Relaxed point defects in Sn3Te7Ca4 (I4/mmm)

Each is one defect in a periodic cell, named by the atoms that it adds and removes. Nearby atoms may have rearranged, and its site needn't be the most stable one. Unless it was free, the lattice is the bulk crystal's, which may come from another functional.

One interstitial H atom (Ca20HSn15Te35, charge +1), loosely relaxed in r2SCAN+rVV10:
71
Lattice="8.9646 -4.4823 0 4.4823 8.9646 0 2.2411 -2.2411 22.2829" pbc="T T T"
Sn 8.915 -4.382 0.016
Te 6.718 -2.226 0.011
Sn 9.045 -0.058 0.004
Sn 4.496 0.02 0.009
Te 6.81 2.198 0.011
Te 2.341 2.287 0.014
Sn 4.739 4.255 0.009
Sn 8.819 4.703 0
Te 6.718 6.787 0.01
Te 8.984 -4.464 3.205
Sn 6.731 -2.21 3.234
Te 4.504 0.014 3.207
Te 8.982 0.021 3.203
Sn 2.257 2.265 3.235
Sn 11.198 2.282 3.242
Te 4.501 4.502 3.173
Te 8.981 4.507 3.209
Sn 6.726 6.759 3.243
Sn 6.747 2.261 3.254
Ca 8.984 -4.457 6.417
Te 6.747 -2.22 6.38
Ca 4.508 0.02 6.413
Ca 8.991 0.014 6.407
Te 2.269 2.261 6.38
Te 6.75 2.259 6.381
Te 11.226 2.263 6.374
Ca 4.509 4.504 6.393
Ca 8.983 4.507 6.409
Te 6.743 6.747 6.379
Te 8.974 -4.451 9.575
Ca 6.732 -2.214 9.591
Ca 11.218 -2.208 9.59
Te 4.498 0.03 9.572
Te 8.975 0.03 9.566
Ca 6.736 2.27 9.593
Ca 11.22 2.266 9.588
Te 4.5 4.512 9.559
Te 8.977 4.509 9.565
Ca 6.74 6.757 9.59
Ca 8.984 -4.462 12.739
Ca 4.504 0.024 12.739
Ca 8.984 0.014 12.729
Te 11.224 2.257 12.749
Ca 4.511 4.506 12.73
Ca 8.986 4.499 12.732
Te 6.75 6.744 12.745
Te 6.74 -2.221 12.751
Te 11.231 -2.218 12.75
Te 6.746 2.259 12.753
Te 8.974 -4.458 15.934
Ca 6.735 -2.219 15.904
Ca 11.218 -2.219 15.904
Te 4.498 0.029 15.939
Te 8.981 0.024 15.929
Te 13.46 0.031 15.941
Ca 6.736 2.264 15.91
Ca 11.215 2.269 15.902
Te 8.971 4.507 15.935
Ca 6.742 6.757 15.898
Sn 8.984 0.022 19.048
Sn 8.978 -4.448 19.076
Te 6.746 -2.223 19.101
Te 11.232 -2.218 19.103
Sn 4.504 0.027 19.078
Sn 13.443 0.054 19.053
Te 6.747 2.257 19.115
Te 11.23 2.269 19.103
Sn 8.956 4.528 19.064
Te 6.751 6.744 19.092
Te 13.256 0.229 22.277
H 5.616 3.453 22.255

One interstitial H atom (Ca20HSn15Te35, atomic moments summing to 0.6 μB), loosely relaxed in r2SCAN+rVV10:
71
Lattice="8.9646 -4.4823 0 4.4823 8.9646 0 2.2411 -2.2411 22.2829" pbc="T T T"
Sn 8.95 -4.419 0.011
Te 6.721 -2.216 0.012
Sn 4.498 0.019 0.01
Sn 9.024 -0.03 0.01
Te 6.882 2.089 0.012
Te 2.376 2.247 0.014
Te 10.98 2.549 0.011
Sn 4.754 4.287 0.01
Sn 8.863 4.634 0.01
Te 6.656 6.826 0.013
Te 8.973 -4.444 3.215
Sn 6.732 -2.204 3.186
Te 4.496 0.033 3.22
Te 8.987 0.035 3.215
Sn 2.265 2.271 3.18
Sn 6.749 2.257 3.209
Sn 11.193 2.303 3.182
Te 4.495 4.517 3.173
Te 8.964 4.529 3.215
Sn 6.711 6.775 3.191
Ca 8.983 -4.452 6.405
Te 6.746 -2.214 6.386
Ca 4.504 0.025 6.407
Ca 8.992 0.02 6.399
Te 2.268 2.266 6.382
Te 6.748 2.264 6.386
Te 11.225 2.268 6.378
Ca 4.505 4.51 6.379
Ca 8.984 4.512 6.401
Te 6.742 6.751 6.38
Te 8.975 -4.45 9.575
Ca 6.732 -2.211 9.577
Ca 11.217 -2.207 9.574
Te 4.495 0.031 9.579
Te 8.976 0.032 9.57
Ca 6.736 2.27 9.58
Ca 11.221 2.269 9.569
Te 4.499 4.512 9.564
Te 8.977 4.509 9.57
Ca 6.736 6.756 9.574
Ca 8.985 -4.46 12.742
Te 6.741 -2.22 12.743
Te 11.229 -2.215 12.742
Ca 4.503 0.025 12.747
Ca 8.983 0.02 12.737
Te 6.745 2.263 12.748
Te 11.225 2.26 12.739
Ca 4.509 4.506 12.74
Ca 8.986 4.501 12.74
Te 6.748 6.747 12.739
Te 8.975 -4.455 15.925
Ca 6.734 -2.218 15.908
Ca 11.221 -2.216 15.909
Te 4.497 0.029 15.932
Te 8.978 0.027 15.925
Te 13.459 0.031 15.935
Ca 6.733 2.267 15.923
Ca 11.217 2.27 15.907
Te 8.971 4.507 15.93
Ca 6.738 6.755 15.906
Sn 8.977 -4.446 19.122
Te 6.751 -2.222 19.088
Te 11.244 -2.22 19.093
Sn 4.515 0.027 19.128
Sn 8.995 0.014 19.1
Sn 13.442 0.062 19.124
Te 6.75 2.262 19.125
Te 11.221 2.277 19.092
Sn 8.955 4.531 19.117
Te 6.746 6.754 19.089
H 5.583 3.26 22.276

One interstitial H atom (Ca40HSn30Te70, charge -1), relaxed in r2SCAN+rVV10:
141
Lattice="13.4469 -4.4823 0 4.4823 13.4469 0 -2.2411 -2.2411 22.2829" pbc="T T T"
Te 6.723 -2.24 0.001
Sn 4.478 -0.002 0.006
Sn 8.972 0.001 0.003
Te 11.207 2.246 0.005
Sn 8.964 4.487 0.012
Sn 13.453 4.482 0.047
Te 6.722 6.726 0.005
Te 11.208 6.72 0.012
Sn 4.479 8.961 0.036
Sn 8.963 8.961 0.016
Sn 13.441 8.962 0.002
Te 6.719 11.201 0.014
Sn 2.244 6.708 3.114
Sn 15.687 6.739 3.122
Sn 6.724 -2.235 3.162
Sn 11.206 -2.242 3.151
Te 0.009 0.012 3.159
Te 4.478 -0.002 3.185
Te 8.969 0.006 3.183
Te 13.438 -0.007 3.157
Sn 2.243 2.243 3.151
Sn 6.722 2.238 3.159
Sn 11.222 2.261 3.197
Te 4.493 4.472 3.161
Te 8.963 4.487 3.192
Te 13.47 4.483 3.234
Sn 6.705 6.737 3.205
Sn 11.222 6.708 3.206
Te 4.461 8.965 3.234
Te 8.966 8.962 3.195
Te 13.437 8.972 3.168
Sn 6.702 11.186 3.206
Te 2.245 6.537 6.192
Te 15.688 6.911 6.199
Te 11.194 -2.235 6.342
Te 2.255 2.235 6.343
Te 6.709 -2.222 6.354
Ca 0.037 0.03 6.369
Ca 4.454 -0.023 6.378
Ca 8.994 0.02 6.376
Ca 13.413 -0.028 6.366
Te 6.738 2.219 6.352
Te 11.246 2.285 6.362
Ca 4.528 4.45 6.376
Ca 8.968 4.5 6.387
Te 11.242 6.692 6.372
Te 6.687 6.753 6.375
Ca 8.962 8.943 6.388
Ca 13.403 8.998 6.375
Te 6.687 11.161 6.371
Ca 13.707 4.482 6.578
Ca 4.225 8.968 6.584
H 15.687 4.482 7.977
Ca 15.689 6.468 9.371
Ca 2.245 6.987 9.369
Ca 6.745 -2.269 9.55
Ca 11.225 -2.243 9.536
Te -0.025 -0.034 9.526
Te 8.943 -0.011 9.55
Te 13.476 0.04 9.524
Ca 2.224 2.25 9.536
Ca 6.7 2.276 9.549
Te 4.444 4.525 9.534
Te 13.487 8.929 9.53
Te 4.504 0.018 9.553
Ca 11.171 2.199 9.559
Te 8.957 4.47 9.563
Ca 6.755 6.69 9.574
Ca 11.174 6.762 9.569
Te 8.972 8.979 9.562
Ca 6.759 11.254 9.565
Te 13.251 4.483 9.697
Te 4.683 8.97 9.704
Ca 8.984 -4.499 12.686
Te 6.729 -2.248 12.728
Te 11.211 -2.234 12.709
Ca -0.017 -0.018 12.684
Ca 4.488 0.005 12.727
Ca 8.958 -0.005 12.725
Ca 13.464 0.02 12.683
Te 2.236 2.236 12.71
Te 6.717 2.248 12.726
Te 11.189 2.223 12.749
Ca 4.464 4.499 12.692
Ca 8.97 4.478 12.739
Te 2.243 6.743 12.676
Te 15.689 6.702 12.672
Ca 8.958 8.971 12.738
Te 2.254 -2.223 12.754
Ca 13.436 4.483 12.777
Te 6.737 6.709 12.76
Te 11.192 6.742 12.752
Ca 4.494 8.962 12.784
Te 8.968 -4.478 15.899
Ca 2.239 -2.232 15.909
Ca 6.724 -2.24 15.901
Ca 11.207 -2.236 15.88
Te -0.002 0.004 15.901
Te 4.486 0.006 15.923
Te 8.959 0.001 15.921
Te 13.449 0.001 15.893
Ca 2.24 2.243 15.882
Ca 11.204 2.235 15.911
Ca 6.723 2.25 15.902
Te 4.479 4.486 15.909
Te 8.969 4.481 15.937
Te 13.446 4.485 15.935
Ca 2.24 6.726 15.865
Ca 6.725 6.721 15.913
Ca 11.204 6.729 15.906
Ca 15.69 6.728 15.854
Te 4.484 8.969 15.949
Te 8.961 8.973 15.935
Sn 8.972 -4.484 19.107
Te 2.239 -2.241 19.1
Te 6.725 -2.244 19.095
Te 11.204 -2.242 19.074
Sn -0.004 -0.002 19.105
Sn 4.481 0.002 19.122
Sn 8.965 0.004 19.129
Sn 13.448 0.004 19.099
Te 2.239 2.24 19.077
Te 6.721 2.242 19.098
Te 11.205 2.239 19.103
Sn 4.477 4.487 19.125
Sn 8.971 4.476 19.138
Sn 13.448 4.477 19.124
Te 2.242 6.723 19.084
Te 6.722 6.719 19.103
Te 11.203 6.723 19.092
Te 15.688 6.723 19.068
Sn 4.473 8.958 19.143
Sn 8.963 8.963 19.128
Te 13.446 -0.001 22.235
Te 13.448 4.483 22.248
Te 8.966 -4.485 22.265
Sn 11.2 -2.239 22.273
Te -0.002 -0.002 22.265
Te 4.482 0 22.279
Sn 2.242 2.242 22.274
Sn 2.245 11.204 22.27
